Relaxed point defects in SnCaSe2 (Imma)

Each is one defect in a periodic cell, named by the atoms that it adds and removes. Nearby atoms may have rearranged, and its site needn't be the most stable one. Unless it was free, the lattice is the bulk crystal's, which may come from another functional.

One interstitial Sn atom (Ca16Se32Sn17, charge +2), loosely relaxed in r2SCAN+rVV10:
65
Lattice="11.9172 0 0 2.9793 2.9786 -11.9426 5.9586 11.9142 0" pbc="T T T"
Ca 17.935 10.398 -10.589
Ca 5.969 4.441 -10.477
Se 8.95 4.463 -10.453
Ca 11.925 4.468 -10.456
Se 5.973 7.416 -10.487
Se 11.938 7.444 -10.461
Sn 14.897 7.437 -10.46
Sn 8.961 7.475 -10.498
Se 8.989 10.391 -10.456
Ca 11.912 10.408 -10.55
Se 14.913 10.435 -10.509
Sn 14.892 13.527 -10.526
Se 14.907 4.44 -10.428
Se 11.926 13.387 -10.42
Se 17.879 13.407 -10.419
Sn 8.946 13.431 -10.345
Sn 14.637 10.742 -7.883
Se 6.334 10.47 -7.778
Ca 6.068 7.302 -7.583
Se 12.049 10.445 -7.601
Se 5.975 4.43 -7.52
Sn 8.97 4.531 -7.475
Se 11.936 4.458 -7.498
Ca 11.948 7.415 -7.501
Sn 9.018 10.421 -7.506
Ca 11.918 13.42 -7.478
Ca 17.91 13.404 -7.489
Sn 14.914 4.46 -7.444
Se 14.908 7.286 -7.421
Se 8.985 7.396 -7.412
Se 8.965 13.317 -7.418
Se 14.898 13.394 -7.445
Sn 16.39 9.551 -6.005
Se 5.934 1.41 -4.528
Se 11.907 1.445 -4.503
Sn 5.956 4.437 -4.47
Sn 11.89 4.474 -4.465
Se 5.938 7.265 -4.489
Ca 8.885 7.386 -4.468
Se 11.866 7.377 -4.509
Ca 2.978 1.479 -4.435
Ca 8.895 1.473 -4.415
Se 2.969 4.405 -4.438
Se 8.941 4.426 -4.438
Ca 14.806 7.295 -4.403
Se 8.807 10.414 -4.362
Sn 11.841 10.492 -4.42
Se 14.534 10.454 -4.2
Sn 6.197 10.69 -4.051
Sn 11.885 7.475 -1.598
Se 2.972 1.461 -1.481
Sn 5.946 1.511 -1.481
Se 8.938 1.485 -1.459
Ca 2.974 4.425 -1.478
Se 5.954 4.439 -1.494
Ca 8.936 4.445 -1.481
Se 11.907 4.457 -1.483
Sn 5.958 7.397 -1.527
Se 8.925 7.434 -1.536
Se 14.875 7.418 -1.525
Se 11.872 10.398 -1.51
Sn 11.895 1.574 -1.378
Se 5.945 10.413 -1.399
Ca 8.932 10.407 -1.4
Ca 14.849 10.418 -1.369

One interstitial Sn atom (Ca16Se32Sn17, charge +3, atomic moments summing to 0.7 μB), relaxed in r2SCAN+rVV10:
65
Lattice="11.9172 0 0 2.9793 2.9786 -11.9426 5.9586 11.9142 0" pbc="T T T"
Ca 17.932 10.385 -10.579
Ca 5.974 4.432 -10.484
Se 5.971 7.404 -10.497
Se 11.939 7.44 -10.454
Sn 14.908 7.423 -10.463
Sn 8.97 7.457 -10.519
Se 8.988 10.392 -10.486
Ca 11.916 10.405 -10.548
Se 14.92 10.413 -10.477
Sn 14.897 13.52 -10.53
Se 14.913 4.437 -10.416
Se 8.956 4.457 -10.439
Ca 11.933 4.462 -10.449
Sn 8.95 13.432 -10.353
Se 11.944 13.381 -10.427
Se 17.899 13.395 -10.407
Sn 14.623 10.797 -7.876
Se 6.351 10.442 -7.756
Ca 6.103 7.301 -7.615
Sn 9.031 10.413 -7.569
Se 12.041 10.432 -7.569
Se 5.994 4.43 -7.507
Sn 8.971 4.542 -7.471
Se 11.954 4.466 -7.474
Ca 11.979 7.415 -7.495
Ca 11.926 13.422 -7.483
Ca 17.924 13.409 -7.486
Sn 14.932 4.465 -7.429
Se 14.965 7.31 -7.368
Se 9.016 7.429 -7.421
Se 8.973 13.321 -7.44
Se 14.921 13.434 -7.429
Sn 16.381 9.558 -5.989
Se 5.942 1.435 -4.525
Se 11.91 1.478 -4.496
Sn 5.939 4.431 -4.485
Sn 11.86 4.486 -4.464
Se 5.863 7.321 -4.549
Ca 8.854 7.396 -4.473
Se 11.836 7.371 -4.495
Ca 2.985 1.475 -4.436
Ca 8.893 1.472 -4.4
Se 2.954 4.395 -4.442
Se 8.922 4.432 -4.445
Ca 14.759 7.275 -4.365
Se 8.77 10.412 -4.404
Sn 11.829 10.483 -4.424
Se 14.526 10.424 -4.19
Sn 6.185 10.746 -4.076
Sn 11.865 7.471 -1.587
Se 2.972 1.452 -1.486
Sn 5.946 1.511 -1.479
Se 8.938 1.474 -1.453
Ca 2.974 4.415 -1.474
Se 5.952 4.434 -1.505
Ca 8.932 4.437 -1.476
Se 11.904 4.452 -1.46
Sn 5.94 7.394 -1.539
Se 8.922 7.427 -1.541
Se 14.876 7.408 -1.505
Se 5.946 10.388 -1.455
Se 11.874 10.394 -1.511
Sn 11.899 1.574 -1.371
Ca 8.931 10.4 -1.415
Ca 14.852 10.406 -1.357

One interstitial Sn atom (Ca16Se32Sn17, charge +1, atomic moments summing to 0.5 μB), loosely relaxed in r2SCAN+rVV10:
65
Lattice="11.9172 0 0 2.9793 2.9786 -11.9426 5.9586 11.9142 0" pbc="T T T"
Se 14.944 10.411 -10.614
Ca 17.95 10.392 -10.615
Se 8.944 4.448 -10.451
Ca 5.967 4.456 -10.46
Se 5.973 7.423 -10.475
Se 11.935 7.438 -10.47
Sn 14.902 7.426 -10.454
Sn 8.946 7.47 -10.471
Ca 11.944 10.404 -10.532
Sn 14.879 13.507 -10.545
Se 14.901 4.429 -10.434
Ca 11.917 4.46 -10.448
Se 9.011 10.391 -10.429
Se 11.919 13.389 -10.416
Se 17.874 13.396 -10.409
Sn 8.933 13.42 -10.339
Sn 14.637 10.819 -7.94
Se 6.36 10.435 -7.814
Se 12.049 10.434 -7.561
Se 5.971 4.446 -7.512
Se 11.925 4.433 -7.512
Sn 8.945 4.546 -7.471
Sn 14.881 4.457 -7.462
Se 14.863 7.237 -7.489
Ca 5.995 7.363 -7.514
Ca 11.931 7.405 -7.516
Sn 9.03 10.408 -7.498
Ca 11.91 13.424 -7.466
Ca 17.895 13.364 -7.475
Se 8.957 7.371 -7.41
Se 8.961 13.276 -7.407
Se 14.888 13.449 -7.428
Sn 16.361 9.711 -6.009
Se 11.898 7.375 -4.564
Se 5.929 1.374 -4.522
Se 11.918 1.47 -4.49
Sn 11.918 4.515 -4.479
Ca 8.925 7.387 -4.464
Ca 14.877 7.357 -4.473
Sn 11.82 10.451 -4.462
Ca 8.901 1.445 -4.427
Ca 2.986 1.494 -4.435
Se 2.974 4.43 -4.439
Se 8.954 4.419 -4.433
Sn 5.989 4.457 -4.449
Se 6.004 7.232 -4.431
Se 8.791 10.426 -4.347
Se 14.471 10.446 -4.143
Sn 6.204 10.718 -4.029
Sn 11.922 7.457 -1.598
Se 2.971 1.472 -1.476
Sn 5.939 1.497 -1.491
Se 8.937 1.48 -1.456
Ca 2.973 4.437 -1.484
Se 5.955 4.422 -1.477
Ca 8.938 4.446 -1.487
Se 11.91 4.44 -1.51
Sn 5.987 7.376 -1.527
Se 8.942 7.436 -1.519
Se 14.895 7.419 -1.548
Se 11.851 10.385 -1.483
Sn 11.901 1.575 -1.377
Se 5.919 10.393 -1.374
Ca 8.91 10.412 -1.4
Ca 14.83 10.406 -1.346

Se in place of one Ca atom (Ca15Se33Sn16, charge +2), relaxed in r2SCAN+rVV10:
64
Lattice="11.9172 0 0 2.9793 2.9786 -11.9426 5.9586 11.9142 0" pbc="T T T"
Se 8.934 10.412 -10.567
Ca 11.922 4.491 -10.471
Se 5.931 7.443 -10.453
Sn 8.868 7.399 -10.474
Sn 14.982 7.442 -10.547
Ca 11.926 10.404 -10.481
Sn 8.948 13.423 -10.496
Se 11.923 13.38 -10.481
Sn 14.896 13.403 -10.46
Se 17.885 13.434 -10.464
Se 14.909 4.44 -10.428
Ca 5.966 4.477 -10.434
Se 8.94 4.476 -10.418
Se 11.897 7.447 -10.442
Se 14.902 10.437 -10.437
Ca 17.871 10.409 -10.424
Se 6.013 4.196 -7.483
Sn 14.978 4.4 -7.49
Sn 8.86 4.49 -7.471
Se 11.984 4.557 -7.473
Ca 11.72 7.457 -7.52
Se 11.975 10.355 -7.498
Sn 14.986 10.506 -7.463
Se 17.88 10.698 -7.485
Ca 11.912 13.264 -7.513
Ca 17.889 13.544 -7.508
Se 8.806 7.423 -7.399
Sn 8.833 10.365 -7.446
Se 14.888 13.338 -7.427
Se 8.949 13.445 -7.427
Se 15.177 7.467 -7.331
Se 5.598 7.434 -7.033
Se 5.897 7.43 -4.639
Se 11.915 7.463 -4.574
Sn 5.945 10.514 -4.553
Ca 2.977 1.497 -4.46
Se 5.96 1.509 -4.515
Ca 8.933 1.483 -4.454
Se 11.913 1.477 -4.519
Sn 5.961 4.363 -4.536
Se 2.954 4.467 -4.454
Sn 11.939 4.486 -4.505
Ca 8.949 7.416 -4.467
Se 8.915 10.407 -4.527
Sn 11.91 10.418 -4.487
Se 14.89 10.418 -4.457
Se 8.887 4.445 -4.447
Ca 14.832 7.444 -4.37
Se 2.967 1.472 -1.496
Sn 5.947 1.491 -1.48
Se 8.928 1.49 -1.495
Sn 11.91 1.477 -1.481
Ca 2.974 4.452 -1.463
Se 5.945 4.461 -1.523
Ca 8.918 4.46 -1.465
Se 11.906 4.485 -1.484
Se 8.924 7.441 -1.509
Se 14.89 7.449 -1.453
Se 5.949 10.441 -1.538
Ca 8.927 10.42 -1.49
Se 11.906 10.419 -1.531
Ca 14.887 10.438 -1.469
Sn 5.931 7.431 -1.416
Sn 11.901 7.474 -1.446

Se in place of one Ca atom (Ca15Se33Sn16, charge -2), relaxed in r2SCAN+rVV10:
64
Lattice="11.9172 0 0 2.9793 2.9786 -11.9426 5.9586 11.9142 0" pbc="T T T"
Ca 5.949 4.549 -10.583
Ca 11.939 4.472 -10.568
Ca 17.86 10.33 -10.554
Se 14.905 4.414 -10.517
Se 8.944 4.457 -10.492
Sn 9.01 7.433 -10.507
Se 11.982 7.454 -10.483
Ca 11.932 10.42 -10.484
Sn 8.945 13.415 -10.48
Se 11.928 13.407 -10.461
Sn 14.906 13.39 -10.475
Se 17.884 13.392 -10.482
Se 8.947 10.401 -10.448
Se 14.894 10.412 -10.425
Sn 15.052 7.405 -10.293
Se 6.192 7.435 -10.142
Se 11.92 4.476 -7.696
Ca 17.89 13.404 -7.555
Se 5.962 4.462 -7.543
Sn 8.93 4.486 -7.496
Ca 11.94 7.452 -7.502
Sn 8.932 10.409 -7.475
Se 11.916 10.43 -7.536
Se 17.87 10.431 -7.542
Ca 11.92 13.421 -7.511
Se 8.966 7.45 -7.377
Sn 14.912 10.425 -7.436
Se 8.952 13.419 -7.425
Se 14.903 13.417 -7.431
Sn 14.923 4.487 -7.338
Ca 5.958 7.44 -7.331
Se 14.892 7.491 -7.201
Sn 11.98 4.454 -4.676
Se 5.972 1.5 -4.56
Se 11.934 1.481 -4.631
Ca 8.964 1.513 -4.473
Se 2.948 4.45 -4.493
Se 8.905 4.471 -4.461
Se 11.924 7.478 -4.549
Se 8.952 10.404 -4.455
Sn 11.93 10.416 -4.471
Sn 5.969 10.451 -4.466
Ca 2.989 1.499 -4.447
Sn 5.945 4.443 -4.412
Se 5.977 7.446 -4.449
Ca 8.962 7.435 -4.434
Se 14.911 10.461 -4.428
Ca 14.9 7.42 -4.33
Se 11.63 4.518 -1.934
Se 3.085 1.299 -1.559
Sn 5.878 1.486 -1.504
Se 9.008 1.527 -1.534
Sn 12.001 1.528 -1.479
Se 5.875 4.461 -1.485
Ca 8.784 4.479 -1.48
Sn 5.89 7.383 -1.462
Se 8.955 7.436 -1.483
Sn 11.985 7.408 -1.493
Se 14.952 7.645 -1.492
Ca 8.957 10.363 -1.49
Se 11.935 10.397 -1.509
Se 5.984 10.488 -1.517
Ca 14.926 10.504 -1.487
Se 13.636 4.465 -0.521

Se in place of one Ca atom (Ca15Se33Sn16, charge -4), loosely relaxed in r2SCAN+rVV10:
64
Lattice="11.9172 0 0 2.9793 2.9786 -11.9426 5.9586 11.9142 0" pbc="T T T"
Se 14.975 4.544 -10.725
Ca 6.004 4.483 -10.494
Ca 11.974 4.494 -10.529
Sn 8.815 7.45 -10.524
Sn 14.88 7.476 -10.539
Ca 17.87 10.371 -10.515
Sn 14.893 13.434 -10.45
Se 17.902 13.41 -10.475
Sn 8.967 13.451 -10.533
Se 8.98 4.498 -10.416
Se 5.911 7.444 -10.379
Se 11.82 7.441 -10.375
Ca 11.902 10.367 -10.439
Se 8.925 10.469 -10.431
Se 14.896 10.469 -10.399
Se 11.943 13.314 -10.385
Sn 14.931 4.54 -7.686
Se 11.983 4.474 -7.632
Se 6.053 4.456 -7.55
Ca 5.972 7.437 -7.47
Se 11.934 10.406 -7.493
Se 17.896 10.444 -7.54
Ca 11.925 13.408 -7.453
Ca 17.924 13.447 -7.532
Sn 9.018 4.505 -7.371
Ca 11.938 7.401 -7.446
Se 14.914 7.528 -7.386
Sn 14.926 10.431 -7.448
Sn 8.949 10.47 -7.419
Se 8.975 13.395 -7.394
Se 14.917 13.416 -7.394
Se 8.963 7.444 -7.334
Se 3.119 4.63 -5.089
Se 11.951 1.463 -4.668
Se 5.982 1.498 -4.519
Se 5.991 7.458 -4.514
Se 11.959 7.471 -4.476
Ca 8.992 1.53 -4.415
Sn 5.997 4.466 -4.398
Se 8.885 4.472 -4.402
Ca 8.96 7.413 -4.408
Ca 14.928 7.458 -4.423
Se 8.972 10.419 -4.409
Sn 11.943 10.42 -4.386
Sn 6.007 10.5 -4.425
Se 14.924 10.465 -4.408
Ca 3.004 1.717 -4.235
Sn 12.397 4.434 -4.072
Se 2.292 3.76 -2.26
Sn 12.381 1.913 -1.551
Se 8.911 1.502 -1.496
Se 5.761 4.431 -1.452
Se 8.738 7.341 -1.452
Sn 5.834 7.442 -1.477
Sn 11.955 7.431 -1.451
Se 14.778 7.547 -1.483
Se 5.979 10.367 -1.499
Se 11.956 10.451 -1.463
Ca 14.928 10.469 -1.477
Sn 5.938 1.493 -1.438
Ca 8.602 4.415 -1.422
Ca 8.955 10.139 -1.446
Se 3.159 0.914 -1.317
Se 11.312 4.726 -1.267

Se in place of one Ca atom (Ca15Se33Sn16, charge +1, atomic moments summing to 0.7 μB), relaxed in r2SCAN+rVV10:
64
Lattice="11.9172 0 0 2.9793 2.9786 -11.9426 5.9586 11.9142 0" pbc="T T T"
Se 8.935 10.418 -10.579
Ca 11.919 4.486 -10.467
Se 5.92 7.442 -10.459
Sn 8.866 7.404 -10.461
Se 11.883 7.443 -10.453
Sn 14.978 7.443 -10.544
Ca 11.928 10.402 -10.48
Se 14.904 10.436 -10.454
Sn 8.943 13.427 -10.492
Se 11.919 13.375 -10.486
Sn 14.895 13.408 -10.464
Se 17.88 13.43 -10.471
Ca 5.962 4.473 -10.434
Se 8.935 4.469 -10.431
Se 14.908 4.455 -10.442
Ca 17.87 10.41 -10.424
Se 5.999 4.165 -7.504
Sn 14.987 4.399 -7.48
Sn 8.848 4.492 -7.465
Se 11.973 4.562 -7.491
Ca 11.717 7.453 -7.52
Se 11.965 10.338 -7.517
Sn 14.99 10.51 -7.464
Se 17.893 10.72 -7.504
Ca 11.917 13.244 -7.509
Ca 17.889 13.556 -7.505
Se 8.802 7.436 -7.392
Sn 8.839 10.396 -7.443
Se 8.951 13.414 -7.416
Se 14.897 13.372 -7.418
Se 15.177 7.452 -7.321
Se 5.62 7.44 -7.037
Sn 5.961 4.36 -4.558
Se 5.903 7.439 -4.625
Se 11.914 7.452 -4.577
Sn 5.942 10.514 -4.564
Ca 2.975 1.495 -4.457
Se 5.955 1.481 -4.518
Ca 8.933 1.491 -4.455
Se 11.912 1.498 -4.522
Sn 11.931 4.48 -4.515
Ca 8.945 7.421 -4.471
Se 8.922 10.413 -4.505
Sn 11.917 10.411 -4.498
Se 2.954 4.468 -4.435
Se 8.897 4.453 -4.433
Ca 14.839 7.446 -4.376
Se 14.893 10.425 -4.441
Se 2.972 1.472 -1.491
Sn 5.945 1.489 -1.476
Se 8.931 1.493 -1.491
Sn 11.916 1.476 -1.482
Ca 2.974 4.451 -1.461
Se 5.945 4.463 -1.505
Ca 8.916 4.463 -1.47
Se 11.903 4.473 -1.474
Se 8.928 7.443 -1.507
Se 14.892 7.45 -1.452
Se 5.951 10.426 -1.522
Ca 8.926 10.42 -1.489
Se 11.905 10.417 -1.518
Ca 14.891 10.438 -1.47
Sn 5.936 7.432 -1.42
Sn 11.905 7.465 -1.447

Se in place of one Ca atom (Ca15Se33Sn16, charge -1, atomic moments summing to 0.7 μB), relaxed in r2SCAN+rVV10:
64
Lattice="11.9172 0 0 2.9793 2.9786 -11.9426 5.9586 11.9142 0" pbc="T T T"
Ca 5.953 4.554 -10.58
Ca 17.872 10.337 -10.564
Se 8.955 4.472 -10.491
Ca 11.945 4.452 -10.541
Se 14.902 4.493 -10.493
Sn 9.009 7.422 -10.524
Se 12.043 7.459 -10.485
Se 8.952 10.434 -10.46
Ca 11.929 10.455 -10.492
Sn 8.943 13.416 -10.479
Se 11.924 13.427 -10.462
Sn 14.905 13.402 -10.478
Se 17.884 13.384 -10.481
Se 14.893 10.42 -10.433
Sn 14.892 7.444 -10.273
Se 6.288 7.443 -10.168
Se 11.899 4.474 -7.635
Se 5.951 4.46 -7.528
Sn 8.93 4.491 -7.475
Ca 11.924 7.449 -7.489
Sn 8.941 10.414 -7.467
Se 11.916 10.422 -7.537
Se 17.868 10.424 -7.535
Ca 11.916 13.411 -7.506
Ca 17.885 13.39 -7.544
Sn 14.928 4.447 -7.351
Se 8.969 7.427 -7.394
Sn 14.92 10.46 -7.44
Se 8.948 13.379 -7.426
Se 14.901 13.391 -7.436
Ca 5.986 7.435 -7.347
Se 14.911 7.437 -7.319
Sn 11.994 4.445 -4.654
Se 5.963 1.475 -4.552
Se 11.925 1.473 -4.613
Se 11.921 7.435 -4.555
Ca 8.954 1.501 -4.471
Se 2.936 4.454 -4.497
Se 8.904 4.464 -4.463
Se 5.965 7.43 -4.46
Sn 5.966 10.443 -4.475
Se 8.953 10.4 -4.458
Sn 11.928 10.423 -4.481
Se 14.911 10.445 -4.451
Ca 2.984 1.492 -4.443
Sn 5.934 4.45 -4.419
Ca 8.954 7.429 -4.444
Ca 14.895 7.419 -4.37
Se 11.661 4.532 -1.886
Se 3.085 1.33 -1.554
Sn 5.862 1.487 -1.505
Se 9.019 1.521 -1.521
Sn 11.979 1.53 -1.489
Se 5.882 4.473 -1.469
Ca 8.793 4.479 -1.5
Sn 5.888 7.4 -1.466
Se 8.957 7.441 -1.493
Sn 11.988 7.431 -1.504
Se 14.955 7.627 -1.516
Ca 8.963 10.381 -1.491
Se 11.945 10.422 -1.511
Se 5.983 10.486 -1.5
Ca 14.928 10.492 -1.495
Se 13.634 4.461 -0.412

Se in place of one Ca atom (Ca15Se33Sn16, charge -3, atomic moments summing to 0.7 μB), loosely relaxed in r2SCAN+rVV10:
64
Lattice="11.9172 0 0 2.9793 2.9786 -11.9426 5.9586 11.9142 0" pbc="T T T"
Se 14.953 4.514 -10.658
Ca 6.007 4.479 -10.454
Ca 11.953 4.492 -10.53
Sn 8.832 7.452 -10.524
Sn 14.9 7.492 -10.482
Ca 17.865 10.366 -10.508
Sn 8.958 13.421 -10.522
Se 17.894 13.405 -10.459
Se 8.976 4.491 -10.408
Se 5.892 7.434 -10.392
Se 11.817 7.447 -10.382
Ca 11.898 10.381 -10.436
Se 8.923 10.453 -10.424
Se 14.893 10.459 -10.397
Se 11.936 13.332 -10.382
Sn 14.899 13.434 -10.447
Sn 14.885 4.502 -7.714
Se 11.994 4.471 -7.631
Se 6.056 4.455 -7.517
Ca 5.963 7.443 -7.475
Se 11.916 10.409 -7.484
Se 17.879 10.442 -7.533
Ca 11.928 13.404 -7.452
Ca 17.907 13.438 -7.513
Sn 8.986 4.494 -7.385
Ca 11.926 7.413 -7.449
Se 14.905 7.517 -7.379
Sn 8.942 10.437 -7.427
Sn 14.924 10.427 -7.447
Se 8.962 13.427 -7.411
Se 14.914 13.429 -7.388
Se 8.952 7.463 -7.335
Se 3.086 4.608 -5.068
Se 11.93 1.453 -4.616
Se 5.975 1.489 -4.51
Se 5.977 7.451 -4.505
Se 11.947 7.452 -4.471
Ca 8.97 1.519 -4.421
Sn 6.005 4.458 -4.402
Se 8.889 4.474 -4.399
Ca 8.951 7.426 -4.403
Ca 14.912 7.456 -4.4
Se 8.969 10.423 -4.397
Sn 11.935 10.418 -4.394
Sn 5.988 10.458 -4.419
Se 14.922 10.452 -4.407
Ca 3.001 1.622 -4.305
Sn 12.252 4.431 -4.145
Se 2.418 3.828 -2.517
Sn 12.301 1.857 -1.57
Se 8.985 1.515 -1.502
Sn 5.862 7.42 -1.473
Se 14.796 7.552 -1.474
Se 5.986 10.422 -1.503
Se 11.953 10.456 -1.457
Ca 14.933 10.473 -1.466
Sn 5.939 1.506 -1.43
Se 5.828 4.447 -1.447
Ca 8.693 4.44 -1.417
Se 8.782 7.379 -1.448
Sn 11.974 7.445 -1.442
Ca 8.954 10.217 -1.429
Se 3.154 1.032 -1.296
Se 11.461 4.672 -1.273

Se in place of one Sn atom (Ca16Se33Sn15, charge +2), relaxed in r2SCAN+rVV10:
64
Lattice="11.9172 0 0 2.9793 2.9786 -11.9426 5.9586 11.9142 0" pbc="T T T"
Se 14.896 10.429 -10.574
Se 14.9 4.423 -10.47
Ca 5.954 4.47 -10.476
Se 8.934 4.467 -10.503
Ca 11.917 4.473 -10.482
Se 5.941 7.45 -10.452
Se 8.942 10.377 -10.534
Ca 11.935 10.433 -10.484
Ca 17.857 10.438 -10.486
Se 11.93 13.408 -10.473
Se 17.892 13.412 -10.479
Sn 8.938 13.454 -10.475
Sn 14.912 7.425 -10.411
Se 11.889 7.453 -10.45
Sn 14.89 13.407 -10.444
Sn 8.945 7.335 -10.326
Se 5.953 4.472 -7.493
Se 11.906 4.482 -7.52
Ca 5.953 7.463 -7.462
Ca 11.927 7.458 -7.468
Se 11.911 10.43 -7.518
Se 17.883 10.437 -7.527
Ca 11.913 13.409 -7.492
Ca 17.885 13.411 -7.499
Sn 8.954 4.434 -7.44
Sn 14.895 4.451 -7.449
Se 8.951 7.5 -7.417
Se 14.891 7.498 -7.426
Sn 8.951 10.421 -7.409
Sn 14.911 10.414 -7.448
Se 8.941 13.444 -7.421
Se 14.902 13.445 -7.444
Se 8.935 10.445 -4.568
Ca 2.968 1.524 -4.475
Se 5.952 1.457 -4.524
Ca 8.932 1.515 -4.478
Se 11.904 1.457 -4.532
Sn 11.911 4.444 -4.526
Sn 5.94 4.549 -4.549
Se 8.916 4.486 -4.451
Se 5.954 7.435 -4.51
Ca 8.898 7.453 -4.464
Ca 14.925 7.454 -4.461
Sn 5.939 10.388 -4.488
Se 14.894 10.442 -4.492
Sn 11.933 10.456 -4.5
Se 2.967 4.486 -4.44
Se 11.911 7.429 -4.432
Sn 5.994 1.447 -1.528
Sn 11.926 1.367 -1.515
Se 2.938 1.493 -1.508
Se 8.898 1.505 -1.512
Ca 2.953 4.477 -1.478
Ca 8.926 4.498 -1.478
Se 11.894 4.577 -1.523
Sn 11.923 7.266 -1.513
Se 9.238 7.495 -1.507
Se 14.586 7.474 -1.507
Ca 14.909 10.447 -1.496
Se 5.987 10.487 -1.526
Ca 8.935 10.466 -1.504
Se 11.904 10.583 -1.547
Se 5.943 4.507 -1.445
Se 6.056 6.978 -1.032

Se in place of one Sn atom (Ca16Se33Sn15, charge +1, atomic moments summing to 0.7 μB), loosely relaxed in r2SCAN+rVV10:
64
Lattice="11.9172 0 0 2.9793 2.9786 -11.9426 5.9586 11.9142 0" pbc="T T T"
Se 14.918 10.439 -10.57
Ca 5.964 4.472 -10.486
Se 8.945 4.494 -10.498
Ca 11.928 4.469 -10.488
Se 14.91 4.454 -10.475
Se 11.917 7.45 -10.471
Se 5.966 7.45 -10.462
Sn 14.913 7.451 -10.458
Ca 11.951 10.423 -10.516
Ca 17.912 10.421 -10.538
Se 11.944 13.405 -10.48
Sn 14.892 13.385 -10.455
Se 17.914 13.4 -10.481
Sn 8.946 13.489 -10.467
Sn 8.927 7.349 -10.449
Se 8.972 10.448 -10.406
Se 5.953 4.468 -7.524
Se 11.905 4.478 -7.53
Ca 5.956 7.449 -7.455
Ca 11.913 7.454 -7.48
Se 11.946 10.428 -7.539
Sn 14.899 10.412 -7.472
Se 17.907 10.428 -7.538
Ca 11.914 13.41 -7.495
Ca 17.887 13.41 -7.495
Sn 8.946 4.455 -7.446
Sn 14.906 4.463 -7.449
Se 8.939 7.469 -7.416
Se 14.889 7.485 -7.435
Se 8.944 13.436 -7.424
Se 14.901 13.432 -7.444
Sn 8.92 10.412 -7.316
Se 5.96 1.443 -4.529
Ca 2.979 1.51 -4.477
Ca 8.942 1.493 -4.476
Se 11.915 1.474 -4.537
Sn 5.942 4.508 -4.452
Se 8.93 4.465 -4.457
Sn 11.908 4.461 -4.48
Se 5.943 7.423 -4.475
Ca 8.894 7.421 -4.468
Se 11.898 7.43 -4.48
Ca 14.909 7.437 -4.464
Sn 5.927 10.363 -4.46
Se 8.938 10.422 -4.523
Sn 11.956 10.425 -4.497
Se 14.902 10.424 -4.481
Se 2.98 4.472 -4.44
Sn 11.887 7.449 -1.552
Se 11.904 10.307 -1.553
Se 2.981 1.489 -1.523
Sn 5.975 1.471 -1.53
Se 8.925 1.481 -1.517
Sn 11.893 1.469 -1.535
Se 5.936 4.215 -1.499
Ca 2.988 4.486 -1.485
Ca 8.895 4.482 -1.495
Se 11.893 4.669 -1.527
Se 9.179 7.467 -1.524
Se 14.567 7.468 -1.524
Ca 8.921 10.436 -1.501
Ca 14.926 10.412 -1.496
Se 5.981 10.632 -1.516
Se 5.862 7.318 -0.825

Ca in place of one Se atom (Ca17Se31Sn16, charge +2), relaxed in r2SCAN+rVV10:
64
Lattice="11.9172 0 0 2.9793 2.9786 -11.9426 5.9586 11.9142 0" pbc="T T T"
Sn 9.229 13.049 -10.894
Ca 11.382 4.621 -10.647
Ca 5.87 4.524 -10.546
Sn 14.816 7.064 -10.524
Sn 8.821 7.387 -10.454
Se 11.899 7.446 -10.492
Se 5.924 7.487 -10.455
Ca 12.041 10.398 -10.518
Se 9.042 10.475 -10.549
Se 14.984 10.541 -10.467
Ca 17.915 10.49 -10.484
Sn 14.966 13.324 -10.499
Se 11.979 13.403 -10.537
Se 17.947 13.555 -10.47
Se 8.672 4.58 -10.413
Ca 14.114 3.405 -9.339
Se 11.943 4.491 -7.691
Se 11.937 10.452 -7.56
Se 5.942 4.518 -7.55
Sn 8.945 4.531 -7.481
Se 8.971 7.421 -7.455
Ca 6.005 7.51 -7.513
Ca 11.941 7.469 -7.521
Sn 8.987 10.515 -7.481
Sn 14.909 10.545 -7.493
Se 17.893 10.466 -7.544
Ca 11.894 13.416 -7.51
Se 8.933 13.391 -7.389
Se 14.867 13.384 -7.433
Ca 17.814 13.39 -7.441
Se 14.956 7.51 -7.332
Sn 15.158 4.861 -6.997
Se 11.92 1.52 -4.558
Se 5.984 7.483 -4.571
Se 11.942 7.471 -4.561
Sn 5.991 10.457 -4.609
Ca 2.948 1.494 -4.474
Se 5.961 1.53 -4.528
Ca 8.974 1.504 -4.46
Sn 11.891 4.378 -4.476
Ca 8.98 7.479 -4.491
Se 8.967 10.448 -4.508
Sn 11.96 10.379 -4.538
Sn 6.091 4.44 -4.412
Se 3.023 4.536 -4.382
Se 8.969 4.486 -4.428
Ca 14.906 7.556 -4.398
Se 14.926 10.478 -4.44
Sn 6.003 7.406 -1.667
Sn 5.89 1.501 -1.601
Se 6.023 10.311 -1.603
Ca 9.009 10.441 -1.571
Se 3.009 1.519 -1.518
Se 9.004 1.526 -1.496
Se 5.955 4.396 -1.522
Ca 8.954 4.498 -1.486
Se 9.006 7.464 -1.531
Sn 11.944 7.485 -1.498
Se 14.973 7.476 -1.478
Se 11.961 10.356 -1.513
Ca 14.945 10.465 -1.498
Se 11.934 4.32 -1.448
Ca 2.992 4.503 -1.414
Sn 11.848 1.568 -1.014
